Relaxed structures from a DFT study of Ga on Si's site next to interstitial Mn in Si (Fd-3m)

They can include metastable forms and reference structures, such as a clean host or a free molecule. Learned potentials proposed many of the starting structures, and made any amorphous part.

A periodic cell (GaMnSi255, charge +1, net moment 5 μB), relaxed in HSE06:
257
Lattice="-10.8781 10.8781 10.8781 10.8781 -10.8781 10.8781 10.8781 10.8781 -10.8781" pbc="T T T"
Si 9.505 6.788 -6.787
Si 6.788 9.506 -6.786
Si 12.307 9.443 -6.723
Si 9.442 12.308 -6.723
Si 13.652 8.091 -5.372
Si 8.151 8.152 -5.432
Si 10.876 10.877 -5.405
Si 8.091 13.653 -5.372
Si 6.792 6.793 -4.074
Si 12.229 6.773 -4.054
Si 9.505 9.506 -4.069
Si 6.772 12.23 -4.054
Si 10.879 2.717 -2.719
Si 8.163 5.439 -2.72
Si 13.602 5.424 -2.705
Si 5.439 8.163 -2.72
Si 10.881 8.158 -2.711
Si 8.157 10.882 -2.711
Si 5.424 13.603 -2.705
Si 9.517 1.36 -1.36
Si 14.955 1.362 -1.362
Si 6.803 4.081 -1.362
Si 12.235 4.072 -1.353
Si 4.081 6.804 -1.362
Si 9.518 6.799 -1.356
Si 1.359 9.518 -1.36
Si 6.798 9.518 -1.356
Si 4.072 12.235 -1.353
Si 1.361 14.955 -1.362
Si 2.823 2.824 -0.104
Si 5.438 0.005 0.001
Si 10.877 0.002 0
Si 8.16 2.721 -0.001
Si 13.597 2.717 0.003
Si 0.005 5.439 0.001
Si 10.878 5.439 0.002
Si 5.465 5.466 -0.004
Si 2.72 8.16 -0.001
Si 8.168 8.169 0.001
Si 0.001 10.877 0
Si 5.438 10.879 0.002
Si 2.716 13.597 0.003
Ga 1.478 1.479 1.241
Si 17.669 1.373 1.347
Si 1.372 17.67 1.347
Si 9.519 -1.359 1.36
Si 14.951 -1.359 1.358
Si 6.801 1.36 1.359
Si 12.235 1.361 1.359
Si 4.114 4.115 1.354
Si 9.517 4.08 1.36
Si 14.955 4.082 1.358
Si 1.359 6.802 1.359
Si 6.814 6.815 1.36
Si 12.237 6.799 1.36
Si -1.36 9.519 1.36
Si 4.079 9.518 1.36
Si 9.523 9.524 1.362
Si 1.36 12.236 1.359
Si 6.798 12.238 1.361
Si -1.359 14.951 1.358
Si 4.081 14.955 1.358
Si 10.877 -2.72 2.719
Si 2.763 -0.023 2.742
Si 8.16 0.001 2.719
Si 13.593 0.003 2.716
Si 19.001 -0.001 2.721
Mn 0.054 0.054 2.664
Si 5.438 2.719 2.714
Si 10.877 2.719 2.718
Si 16.31 2.721 2.721
Si -0.024 2.764 2.743
Si 2.718 5.439 2.714
Si 8.158 5.439 2.718
Si 13.596 5.44 2.72
Si 0 8.161 2.719
Si 5.438 8.159 2.718
Si 10.878 8.159 2.72
Si -2.72 10.878 2.719
Si 2.718 10.877 2.718
Si 8.158 10.879 2.72
Si 0.002 13.594 2.716
Si 5.439 13.597 2.72
Si 2.72 16.311 2.721
Si -0.002 19.002 2.721
Si 9.519 -4.081 4.079
Si 14.953 -4.079 4.079
Si 6.805 -1.361 4.08
Si 12.235 -1.354 4.074
Si 4.091 1.358 4.096
Si 9.519 1.359 4.078
Si 14.951 1.361 4.078
Si 1.357 4.092 4.096
Si 6.797 4.077 4.077
Si 12.237 4.077 4.075
Si -1.361 6.806 4.08
Si 4.077 6.798 4.077
Si 9.518 6.797 4.077
Si 1.359 9.519 4.078
Si 6.797 9.518 4.077
Si -1.355 12.235 4.073
Si 4.077 12.237 4.075
Si -4.08 14.954 4.079
Si 1.361 14.951 4.078
Si 10.879 -5.439 5.439
Si 8.163 -2.721 5.44
Si 13.596 -2.709 5.428
Si 5.456 0.002 5.446
Si 10.877 0.001 5.439
Si 16.307 0.004 5.44
Si 2.724 2.725 5.438
Si 8.158 2.718 5.436
Si 13.594 2.721 5.44
Si 5.438 5.438 5.435
Si 10.877 5.435 5.433
Si 0.001 5.457 5.446
Si -2.721 8.163 5.44
Si 2.718 8.159 5.436
Si 8.157 8.158 5.434
Si -5.44 10.879 5.439
Si 0 10.878 5.439
Si 5.434 10.878 5.433
Si -2.71 13.596 5.428
Si 2.72 13.594 5.44
Si 0.003 16.308 5.439
Si 9.52 -6.801 6.8
Si 6.803 -4.08 6.799
Si 12.236 -4.063 6.783
Si 4.099 -1.35 6.816
Si 9.52 -1.36 6.8
Si 14.953 -1.36 6.799
Si 1.372 1.373 6.806
Si 6.808 1.361 6.806
Si 12.236 1.359 6.799
Si -1.351 4.1 6.816
Si 4.082 4.083 6.801
Si 9.52 4.075 6.793
Si 14.953 4.08 6.799
Si -4.081 6.804 6.799
Si 1.36 6.809 6.806
Si 6.798 6.798 6.794
Si 12.238 6.791 6.788
Si -6.801 9.52 6.8
Si -1.36 9.52 6.8
Si 4.074 9.52 6.793
Si 9.517 9.518 6.792
Si -4.064 12.237 6.783
Si 1.359 12.237 6.799
Si 6.791 12.239 6.789
Si -1.36 14.954 6.799
Si 4.079 14.954 6.799
Si 13.601 -5.412 8.132
Si 8.153 5.429 8.148
Si 5.429 8.154 8.148
Si 10.879 8.152 8.141
Si 8.151 10.88 8.141
Si -5.413 13.602 8.132
Si 10.883 -8.16 8.159
Si 8.162 -5.44 8.159
Si 5.449 -2.725 8.168
Si 10.879 -2.719 8.159
Si 2.72 -0.002 8.165
Si 8.164 0 8.162
Si 13.595 0.001 8.159
Si -0.003 2.721 8.165
Si 5.439 2.718 8.157
Si 10.877 2.719 8.158
Si -2.725 5.449 8.168
Si 2.717 5.44 8.157
Si 13.595 5.44 8.158
Si -5.44 8.163 8.159
Si -0.001 8.165 8.163
Si -8.16 10.883 8.158
Si -2.72 10.879 8.158
Si 2.718 10.877 8.158
Si 5.44 13.596 8.158
Si 6.796 -6.796 9.515
Si 12.243 -6.763 9.483
Si 4.079 -4.08 9.522
Si 9.52 -4.08 9.52
Si 1.361 -1.359 9.524
Si 6.804 -1.358 9.523
Si -1.359 1.361 9.524
Si 4.081 1.362 9.52
Si 9.521 1.359 9.52
Si -4.08 4.08 9.522
Si 1.361 4.082 9.52
Si 6.798 4.075 9.518
Si -6.796 6.797 9.515
Si -1.358 6.805 9.523
Si 4.075 6.799 9.518
Si 9.527 6.782 9.498
Si -4.081 9.52 9.52
Si 1.359 9.522 9.52
Si 6.781 9.528 9.498
Si 12.235 9.501 9.505
Si -6.764 12.244 9.483
Si 9.501 12.236 9.505
Si 8.091 8.091 10.823
Si 10.854 10.855 10.833
Si 8.159 -8.153 10.873
Si 5.44 -5.438 10.88
Si 2.72 -2.72 10.881
Si 8.161 -2.719 10.879
Si 0.002 0.003 10.882
Si 5.439 -0.001 10.879
Si -2.721 2.721 10.881
Si 2.716 2.717 10.878
Si 8.157 2.716 10.877
Si -5.439 5.44 10.88
Si -0.001 5.44 10.879
Si 5.424 5.424 10.872
Si 10.876 5.432 10.877
Si -8.154 8.16 10.873
Si -2.72 8.162 10.879
Si 2.715 8.158 10.877
Si 5.432 10.876 10.877
Si 9.501 -6.786 12.24
Si 6.791 -4.069 12.237
Si 4.077 -1.356 12.238
Si 1.36 1.361 12.24
Si 6.798 1.359 12.238
Si -1.357 4.077 12.238
Si 4.072 4.072 12.24
Si -4.07 6.792 12.237
Si 1.358 6.799 12.238
Si 6.772 6.773 12.246
Si 9.442 9.443 12.168
Si -6.787 9.502 12.24
Si 8.151 -5.421 13.596
Si 5.434 -2.714 13.598
Si 2.718 0.001 13.598
Si 0.001 2.719 13.598
Si 5.438 2.717 13.597
Si -2.714 5.435 13.598
Si 2.717 5.439 13.597
Si 8.157 5.43 13.594
Si -5.422 8.152 13.596
Si 5.429 8.158 13.594
Si 6.781 -6.778 14.948
Si -6.779 6.782 14.948
Si 4.074 -4.074 14.955
Si 1.359 -1.359 14.956
Si 6.797 -1.358 14.957
Si -1.36 1.359 14.957
Si 4.079 1.36 14.958
Si -4.074 4.075 14.955
Si 1.359 4.079 14.958
Si 5.429 -5.429 16.322
Si 2.718 -2.716 16.317
Si 0 0.001 16.315
Si -2.717 2.718 16.317
Si 2.72 2.721 16.315
Si -5.429 5.429 16.322
Si 5.439 5.439 16.312
Si 1.359 1.36 17.674
Si 4.081 4.081 17.672

A periodic cell (GaMnSi255, net moment 4 μB), relaxed in HSE06:
257
Lattice="-10.8781 10.8781 10.8781 10.8781 -10.8781 10.8781 10.8781 10.8781 -10.8781" pbc="T T T"
Si 12.22 9.461 -6.782
Si 9.462 12.246 -6.82
Si 5.438 5.439 -5.44
Si 10.877 5.437 -5.439
Si 13.594 8.146 -5.425
Si 8.154 8.154 -5.446
Si 10.842 10.841 -5.407
Si 8.148 13.604 -5.429
Si 4.08 4.08 -4.079
Si 9.518 4.078 -4.079
Si 14.956 4.08 -4.082
Si 6.797 6.798 -4.078
Si 12.241 6.785 -4.071
Si 6.79 12.238 -4.076
Si 9.485 9.505 -4.046
Si 5.435 2.718 -2.715
Si 10.876 2.719 -2.718
Si 8.158 5.438 -2.72
Si 13.596 5.43 -2.712
Si 5.436 8.158 -2.719
Si 10.885 8.154 -2.716
Si 2.718 10.877 -2.719
Si 8.141 10.885 -2.703
Si 5.433 13.598 -2.718
Si 4.074 1.358 -1.354
Si 9.516 1.36 -1.359
Si 6.798 4.078 -1.36
Si 12.237 4.074 -1.355
Si 17.668 4.083 -1.368
Si 4.079 6.797 -1.36
Si 9.516 6.798 -1.359
Si 1.359 9.517 -1.359
Si 6.789 9.516 -1.351
Si 4.075 12.238 -1.358
Si 9.514 12.238 -1.352
Si 1.359 14.956 -1.361
Si 6.798 14.954 -1.36
Si 4.08 17.655 -1.382
Si 10.876 0 -0.001
Si 2.707 2.727 0
Si 8.154 2.718 0.003
Si 13.596 2.716 0.003
Si 19.024 2.715 -0.016
Si 5.439 5.438 0
Si 10.878 5.439 0
Si 16.313 5.44 -0.001
Si 2.72 8.157 0
Si 8.157 8.158 0.002
Si 0.003 10.878 0.003
Si 5.434 10.88 0.004
Si 2.718 13.599 0.001
Si 0.002 16.318 0.001
Si 2.726 19.009 -0.029
Si 9.517 -1.36 1.359
Si 14.956 -1.356 1.362
Si 1.34 1.385 1.355
Si 6.792 1.358 1.364
Si 12.235 1.358 1.361
Si 17.67 1.359 1.354
Si 4.082 4.072 1.357
Si 9.517 4.08 1.358
Si 14.955 4.079 1.36
Si 1.36 6.799 1.362
Si 6.798 6.797 1.36
Si 12.237 6.798 1.361
Si -1.36 9.519 1.36
Si 4.078 9.518 1.361
Si 9.518 9.518 1.361
Si 1.359 12.239 1.362
Si 6.796 12.238 1.363
Si -1.357 14.959 1.361
Si 4.078 14.958 1.36
Si 1.361 17.68 1.359
Si -1.357 20.393 1.355
Ga 2.807 -0.121 2.631
Si 10.876 -2.719 2.72
Si 8.156 0 2.719
Si 13.595 0 2.72
Si 19.024 -0.015 2.701
Si 5.438 2.727 2.731
Si 10.877 2.721 2.718
Si 16.314 2.718 2.718
Si -0.101 2.774 2.656
Si 2.726 5.431 2.713
Si 8.165 5.445 2.719
Si 13.596 5.438 2.721
Si 0 8.159 2.719
Si 5.438 8.158 2.718
Si 10.88 8.161 2.72
Si -2.718 10.878 2.722
Si 2.72 10.879 2.718
Si 8.157 10.878 2.72
Si 0 13.599 2.721
Si 5.437 13.599 2.721
Si 2.719 16.319 2.719
Si -0.016 19.024 2.723
Si 4.079 -4.077 4.077
Si 9.515 -4.077 4.08
Si 14.955 -4.081 4.079
Si 6.79 -1.353 4.078
Si 12.236 -1.359 4.078
Si 17.67 -1.363 4.078
Mn 1.378 1.352 4.061
Si 4.082 1.385 4.098
Si 9.517 1.361 4.077
Si 14.955 1.357 4.077
Si 1.367 4.07 4.073
Si 6.809 4.084 4.075
Si 12.236 4.079 4.08
Si 17.67 4.079 4.079
Si -1.357 6.799 4.079
Si 4.076 6.799 4.078
Si 9.522 6.803 4.079
Si -4.079 9.519 4.08
Si 1.362 9.519 4.076
Si 6.797 9.518 4.079
Si -1.36 12.239 4.08
Si 4.077 12.239 4.079
Si 1.36 14.959 4.079
Si -1.369 17.664 4.075
Si 10.876 -5.437 5.438
Si 8.152 -2.713 5.436
Si 13.596 -2.718 5.436
Si 5.436 0.016 5.447
Si 10.876 0.003 5.436
Si 16.314 -0.001 5.438
Si 8.161 2.721 5.44
Si 13.595 2.714 5.434
Si 0 5.428 5.438
Si 10.878 5.442 5.44
Si 16.313 5.44 5.438
Si 5.46 5.459 5.43
Si -2.717 8.157 5.438
Si 2.719 8.159 5.438
Si 8.166 8.166 5.439
Si -5.439 10.878 5.441
Si 0.005 10.879 5.433
Si 5.435 10.878 5.436
Si -2.722 13.597 5.44
Si 2.717 13.599 5.439
Si 8.157 13.597 5.438
Si 2.784 2.777 5.54
Si 9.517 -6.799 6.796
Si 6.797 -4.078 6.796
Si 12.237 -4.076 6.795
Si 4.083 -1.363 6.794
Si 9.516 -1.355 6.794
Si 14.955 -1.36 6.799
Si 6.809 1.357 6.804
Si 12.236 1.358 6.799
Si -1.364 4.079 6.802
Si 9.52 4.08 6.799
Si 14.955 4.071 6.79
Si -4.079 6.797 6.795
Si 1.359 6.799 6.794
Si 6.81 6.811 6.802
Si 12.236 6.801 6.801
Si -6.799 9.518 6.8
Si -1.35 9.518 6.789
Si 4.078 9.519 6.798
Si 9.522 9.523 6.8
Si -4.081 12.238 6.8
Si 1.358 12.239 6.798
Si 6.794 12.237 6.794
Si 1.38 1.368 6.85
Si 4.128 4.146 6.854
Si 13.596 5.426 8.145
Si -2.705 10.878 8.143
Si 10.876 -8.157 8.156
Si 8.157 -5.438 8.154
Si 13.597 -5.433 8.152
Si 5.439 -2.72 8.158
Si 10.877 -2.712 8.151
Si 2.736 -0.014 8.169
Si 8.165 0.002 8.165
Si -0.011 2.725 8.167
Si 5.455 2.715 8.171
Si 10.878 2.719 8.159
Si -2.722 5.439 8.16
Si 8.162 5.441 8.159
Si 2.712 5.462 8.182
Si -5.437 8.156 8.155
Si 0 8.157 8.155
Si 5.439 8.162 8.159
Si 10.88 8.165 8.164
Si -8.159 10.878 8.16
Si 2.716 10.878 8.156
Si 8.152 10.88 8.152
Si 5.433 13.597 8.153
Si 12.242 -6.795 9.507
Si 4.077 -4.079 9.517
Si 9.514 -4.068 9.507
Si 1.361 -1.362 9.523
Si 6.799 -1.358 9.518
Si 4.084 1.36 9.524
Si 9.522 1.359 9.523
Si 1.359 4.079 9.523
Si 6.807 4.083 9.527
Si -1.357 6.797 9.517
Si 4.081 6.812 9.532
Si 9.521 6.8 9.519
Si -9.518 9.525 9.527
Si -4.057 9.517 9.495
Si 1.358 9.518 9.517
Si 6.799 9.52 9.518
Si 4.075 12.238 9.515
Si 9.512 12.235 9.507
Si -5.409 10.872 10.847
Si 10.869 -10.862 10.88
Si 10.886 -5.42 10.857
Si 2.72 -2.721 10.882
Si 8.157 -2.716 10.877
Si 0 -0.001 10.88
Si 5.444 0.001 10.882
Si -2.721 2.72 10.883
Si 2.72 2.718 10.88
Si 8.164 2.719 10.883
Si -5.438 5.436 10.876
Si 0.001 5.439 10.881
Si 5.439 5.44 10.882
Si -2.716 8.156 10.875
Si 2.716 8.166 10.885
Si 8.158 8.158 10.877
Si 5.434 10.879 10.873
Si 9.464 -6.734 12.19
Si 6.785 -4.066 12.235
Si 4.077 -1.356 12.238
Si 1.362 1.357 12.24
Si 6.801 1.36 12.241
Si -1.351 4.071 12.24
Si 4.078 4.079 12.239
Si -4.058 6.777 12.237
Si 1.359 6.8 12.241
Si 6.799 6.799 12.239
Si -6.712 9.435 12.15
Si 8.135 -5.416 13.604
Si 5.431 -2.712 13.6
Si 2.719 0 13.599
Si 0.004 2.714 13.599
Si 5.435 2.716 13.598
Si -2.706 5.425 13.598
Si 2.717 5.438 13.598
Si 8.15 5.429 13.598
Si -5.411 8.131 13.59
Si 5.434 8.156 13.596
Si 4.075 -4.078 14.958
Si 1.36 -1.359 14.959
Si -1.36 1.358 14.958
Si 4.078 1.358 14.959
Si -4.079 4.078 14.957
Si 1.358 4.079 14.958
Si 6.793 4.074 14.958
Si 2.718 -2.718 16.319
Si 0.002 0.003 16.318
Si 2.72 2.721 16.318
Si -5.44 5.44 16.314
Si 1.362 1.362 17.678

A periodic cell (GaMnSi255, charge +1, net moment 5 μB), relaxed in DD-r2SCAN (8.5% exact exchange):
257
Lattice="-10.8755 10.8755 10.8755 10.8755 -10.8755 10.8755 10.8755 10.8755 -10.8755" pbc="T T T"
Si 9.504 6.788 -6.785
Si 6.787 9.505 -6.785
Si 12.3 9.447 -6.728
Si 9.446 12.301 -6.728
Si 13.646 8.095 -5.376
Si 8.15 8.15 -5.431
Si 10.874 10.875 -5.406
Si 8.094 13.646 -5.376
Si 6.791 6.792 -4.072
Si 12.227 6.774 -4.055
Si 9.504 9.505 -4.069
Si 6.773 12.227 -4.055
Si 10.876 2.717 -2.719
Si 8.161 5.438 -2.719
Si 13.599 5.424 -2.705
Si 5.437 8.161 -2.719
Si 10.878 8.156 -2.71
Si 2.717 10.877 -2.719
Si 8.156 10.879 -2.71
Si 5.424 13.6 -2.705
Si 9.515 1.36 -1.36
Si 14.952 1.362 -1.361
Si 6.801 4.08 -1.361
Si 12.232 4.072 -1.353
Si 4.08 6.802 -1.361
Si 9.515 6.797 -1.356
Si 1.359 9.516 -1.36
Si 6.797 9.516 -1.356
Si 4.072 12.233 -1.353
Si 1.361 14.952 -1.361
Si 2.811 2.812 -0.093
Si 5.437 0.005 0.001
Si 10.874 0.002 0
Si 8.158 2.72 -0.001
Si 13.594 2.716 0.003
Si 0.005 5.438 0.001
Si 10.876 5.438 0.002
Si 5.461 5.462 -0.004
Si 2.72 8.158 -0.001
Si 8.166 8.166 0.002
Si 0.001 10.875 0
Si 5.437 10.877 0.002
Si 2.716 13.594 0.003
Ga 1.469 1.469 1.25
Si 17.666 1.372 1.347
Si 1.372 17.667 1.347
Si 9.517 -1.359 1.36
Si 14.948 -1.358 1.358
Si 6.8 1.36 1.359
Si 12.232 1.361 1.359
Si 4.11 4.11 1.354
Si 9.515 4.079 1.36
Si 14.952 4.08 1.357
Si 1.359 6.8 1.359
Si 6.811 6.812 1.36
Si 12.234 6.797 1.36
Si -1.359 9.517 1.36
Si 4.078 9.516 1.359
Si 9.521 9.521 1.362
Si 1.36 12.233 1.359
Si 6.797 12.235 1.36
Si -1.359 14.948 1.358
Si 4.08 14.952 1.357
Si 10.875 -2.719 2.718
Si 2.758 -0.019 2.738
Si 8.159 0.001 2.718
Si 13.59 0.003 2.716
Si 19 -0.001 2.72
Mn 0.05 0.051 2.668
Si 5.437 2.718 2.714
Si 10.874 2.719 2.718
Si 16.307 2.72 2.721
Si -0.02 2.759 2.738
Si 2.718 5.438 2.714
Si 8.156 5.438 2.718
Si 13.594 5.438 2.719
Si 0 8.159 2.718
Si 5.437 8.157 2.718
Si 10.876 8.157 2.719
Si -2.719 10.875 2.718
Si 2.718 10.875 2.718
Si 8.156 10.876 2.719
Si 0.002 13.591 2.716
Si 5.438 13.594 2.719
Si 2.719 16.307 2.721
Si -0.002 19.001 2.72
Si 9.517 -4.08 4.078
Si 14.95 -4.078 4.079
Si 6.803 -1.36 4.079
Si 12.232 -1.354 4.073
Si 4.089 1.358 4.093
Si 9.517 1.359 4.078
Si 14.948 1.361 4.077
Si 1.357 4.089 4.093
Si 6.796 4.077 4.077
Si 12.234 4.077 4.075
Si -1.36 6.804 4.079
Si 4.076 6.796 4.077
Si 9.516 6.796 4.077
Si -4.08 9.518 4.078
Si 1.359 9.517 4.078
Si 6.795 9.516 4.077
Si -1.355 12.233 4.073
Si 4.076 12.235 4.075
Si 1.36 14.948 4.077
Si -4.079 14.951 4.079
Si 10.876 -5.438 5.438
Si 8.161 -2.719 5.439
Si 13.592 -2.709 5.428
Si 5.453 0.002 5.444
Si 10.875 0.001 5.438
Si 16.304 0.004 5.438
Si 2.724 2.725 5.437
Si 8.157 2.718 5.435
Si 13.591 2.72 5.438
Si 5.437 5.437 5.434
Si 10.875 5.435 5.432
Si 0.002 5.454 5.444
Si -2.72 8.161 5.438
Si 2.717 8.157 5.435
Si 8.155 8.156 5.433
Si -5.438 10.877 5.438
Si 0 10.875 5.438
Si 5.434 10.875 5.432
Si -2.71 13.593 5.428
Si 2.72 13.591 5.438
Si 0.003 16.305 5.438
Si 9.517 -6.799 6.798
Si 6.802 -4.078 6.797
Si 12.234 -4.064 6.783
Si 9.517 -1.359 6.799
Si 14.95 -1.36 6.797
Si 4.097 -1.35 6.813
Si 1.372 1.372 6.803
Si 6.806 1.361 6.804
Si 12.234 1.359 6.797
Si -1.35 4.098 6.813
Si 4.081 4.082 6.799
Si 9.518 4.075 6.792
Si 14.95 4.079 6.797
Si -4.079 6.802 6.797
Si 1.36 6.807 6.804
Si 6.797 6.797 6.792
Si 12.236 6.791 6.788
Si -6.8 9.518 6.798
Si -1.36 9.518 6.799
Si 4.074 9.518 6.792
Si 9.515 9.516 6.79
Si -4.065 12.234 6.783
Si 1.359 12.234 6.797
Si 6.79 12.236 6.788
Si -1.36 14.951 6.797
Si 4.078 14.951 6.797
Si 13.598 -5.414 8.133
Si 8.151 5.429 8.147
Si 5.429 8.152 8.147
Si 10.877 8.151 8.141
Si 8.15 10.878 8.141
Si -5.414 13.598 8.133
Si 10.88 -8.157 8.157
Si 8.16 -5.438 8.157
Si 5.447 -2.723 8.165
Si 10.876 -2.719 8.157
Si 2.719 -0.002 8.163
Si 8.162 0 8.16
Si -0.002 2.72 8.163
Si 5.438 2.717 8.155
Si 10.874 2.719 8.156
Si -2.724 5.447 8.165
Si 2.717 5.439 8.155
Si 13.592 5.439 8.156
Si -5.439 8.161 8.157
Si -0.001 8.162 8.16
Si -8.158 10.881 8.157
Si -2.719 10.877 8.157
Si 2.718 10.875 8.156
Si 5.438 13.593 8.156
Si 6.795 -6.794 9.513
Si 12.24 -6.765 9.484
Si 4.078 -4.078 9.52
Si 9.517 -4.079 9.518
Si 1.36 -1.358 9.522
Si 6.802 -1.357 9.52
Si -1.359 1.361 9.522
Si 4.08 1.362 9.518
Si 9.519 1.359 9.518
Si -4.079 4.079 9.52
Si 1.361 4.08 9.518
Si 6.797 4.075 9.516
Si -6.794 6.795 9.513
Si -1.358 6.802 9.52
Si 4.074 6.797 9.516
Si 9.525 6.782 9.497
Si -4.08 9.518 9.518
Si 1.358 9.52 9.518
Si 6.781 9.526 9.497
Si 12.233 9.501 9.505
Si -6.766 12.241 9.484
Si 9.501 12.233 9.505
Si 8.094 8.095 10.824
Si 10.856 10.856 10.836
Si 8.157 -8.151 10.87
Si 5.438 -5.437 10.877
Si 2.72 -2.719 10.879
Si 8.159 -2.718 10.876
Si 0.002 0.003 10.879
Si 5.438 0 10.876
Si -2.72 2.72 10.879
Si 2.716 2.716 10.876
Si 8.156 2.716 10.874
Si -5.437 5.439 10.877
Si -0.001 5.438 10.876
Si 5.424 5.424 10.87
Si 10.873 5.432 10.875
Si -8.151 8.158 10.87
Si -2.719 8.16 10.876
Si 2.715 8.156 10.874
Si 5.431 10.874 10.875
Si 9.501 -6.786 12.237
Si 6.79 -4.069 12.234
Si 4.076 -1.356 12.235
Si 1.36 1.361 12.237
Si 6.797 1.359 12.235
Si -1.356 4.077 12.235
Si 4.072 4.072 12.237
Si -4.069 6.791 12.234
Si 1.358 6.797 12.235
Si 6.773 6.774 12.243
Si 9.446 9.447 12.169
Si -6.787 9.501 12.237
Si 8.15 -5.421 13.592
Si 5.434 -2.713 13.595
Si 2.718 0.002 13.595
Si 0.001 2.719 13.595
Si 5.437 2.717 13.593
Si -2.714 5.435 13.595
Si 2.717 5.438 13.593
Si 8.156 5.429 13.591
Si -5.422 8.151 13.592
Si 5.429 8.156 13.591
Si 6.781 -6.778 14.944
Si -6.778 6.782 14.944
Si 4.074 -4.073 14.952
Si 1.359 -1.359 14.953
Si -1.359 1.359 14.953
Si 4.078 1.36 14.954
Si -4.074 4.075 14.952
Si 1.359 4.079 14.954
Si 5.429 -5.428 16.318
Si 2.717 -2.716 16.313
Si 0 0.001 16.311
Si -2.716 2.718 16.313
Si 2.72 2.72 16.312
Si -5.429 5.429 16.318
Si 5.437 5.438 16.309
Si 1.359 1.36 17.67
Si 4.08 4.08 17.668
